Relaxed surfaces of NdTaO4 (P2/c)

Miller indices refer to the conventional cell with roughly a = 5.2 Å, b = 5.6 Å, c = 5.4 Å, beta = 96.7°. A slab's termination, or an adsorbate's site, needn't be the most stable one. Unless it was free, the lattice is the bulk crystal's, which may come from another functional.

A (010) slab (4 Nd, 16 O and 4 Ta atoms), relaxed in r2SCAN:
24
Lattice="5.2498 0 0 -0.6359 5.3996 0 0 0 25.6872" pbc="T T F"
O 1.178 3.013 7.74
O 3.118 5.086 7.74
Nd -0.159 1.35 8.626
Ta 2.148 4.05 8.896
O 3.527 2.785 9.612
O 0.769 5.315 9.612
O 3.79 0.07 10.43
O 1.142 2.63 10.43
Ta 2.466 1.35 11.113
Nd -0.477 4.05 11.504
O 1.298 0.553 12.314
O 3.634 2.147 12.314
O 0.98 3.253 13.373
O 3.316 4.847 13.373
Nd -0.159 1.35 14.183
Ta 2.148 4.05 14.574
O 3.472 2.77 15.258
O 0.824 5.329 15.258
O 3.845 0.085 16.075
O 1.087 2.615 16.075
Ta 2.466 1.35 16.791
Nd -0.477 4.05 17.061
O 1.496 0.313 17.947
O 3.436 2.387 17.947

A (11-1) slab (8 Nd, 32 O and 8 Ta atoms), relaxed in r2SCAN:
48
Lattice="7.1024 0 0 -3.4105 6.8834 0 0 0 27.5287" pbc="T T F"
O 0.59 4.171 7.7
O 3.127 1.317 8.045
O 4.603 3.731 8.164
O 5.875 0.848 8.52
O -2.107 6.205 8.745
Nd 0.979 1.698 8.825
Ta -0.738 4.797 8.835
Nd 2.762 5.3 8.893
Ta 4.463 2.024 9.034
O 0.564 5.709 9.849
O -0.79 3.211 9.911
O 2.669 3.134 9.999
O 4.334 1.542 10.978
O 0.932 1.333 11.182
O 3.155 5.865 11.207
Ta 2.62 2.583 11.899
O -1.306 5.337 11.953
Nd 0.93 6.246 12.099
Nd -0.927 2.902 12.223
O 1.283 3.809 12.327
Ta -2.622 6.594 12.325
O 2.488 0.916 13.012
O 3.964 3.339 12.961
O 6.16 0.732 13.26
O -2.75 6.092 14.268
O 0.923 5.908 14.517
O -0.553 3.486 14.567
Ta 6.032 0.23 15.204
O 2.128 3.016 15.202
Nd 4.337 3.923 15.305
Nd 2.481 0.578 15.43
O 4.717 1.487 15.576
Ta 0.791 4.241 15.629
O 0.255 0.959 16.322
O 2.478 5.492 16.347
O -0.923 5.282 16.551
O 0.741 3.69 17.53
O 4.201 3.613 17.618
O 2.846 1.115 17.679
Ta -1.053 4.8 18.494
Nd 0.648 1.524 18.635
Ta 4.149 2.027 18.693
Nd 2.432 5.127 18.704
O 5.518 0.619 18.784
O -2.464 5.976 19.008
O -1.193 3.093 19.364
O 0.284 5.507 19.484
O 2.821 2.653 19.828
